Relaxed crystal structures

Mg7MoBe8Si16P32 (I-4), relaxed in r2SCAN:
{"group": "I-4", "cell": {"a": 10.7, "c": 20.898}, "sites": [["Mg", "2a", 0, 0, 0], ["Mg", "4f", 0, 0.5, 0.0003], ["Mg", "8g", 0.2493, 0.2494, 0.2497], ["Mo", "2b", 0, 0, 0.5], ["Be", "8g", 0.0008, 0.75, 0.1251], ["Be", "8g", 0.0022, 0.2487, 0.6245], ["Si", "2c", 0, 0.5, 0.25], ["Si", "2d", 0, 0.5, 0.75], ["Si", "4e", 0, 0, 0.2498], ["Si", "8g", 0.001, 0.2506, 0.8751], ["Si", "8g", 0.0008, 0.7502, 0.3746], ["Si", "8g", 0.2483, 0.7506, 0.4985], ["P", "8g", 0.1142, 0.1172, 0.1824], ["P", "8g", 0.1144, 0.1183, 0.6834], ["P", "8g", 0.1136, 0.6197, 0.6825], ["P", "8g", 0.1148, 0.6181, 0.183], ["P", "8g", 0.1253, 0.8709, 0.5633], ["P", "8g", 0.1312, 0.3644, 0.0679], ["P", "8g", 0.1319, 0.3649, 0.5674], ["P", "8g", 0.1341, 0.8624, 0.0669]]}
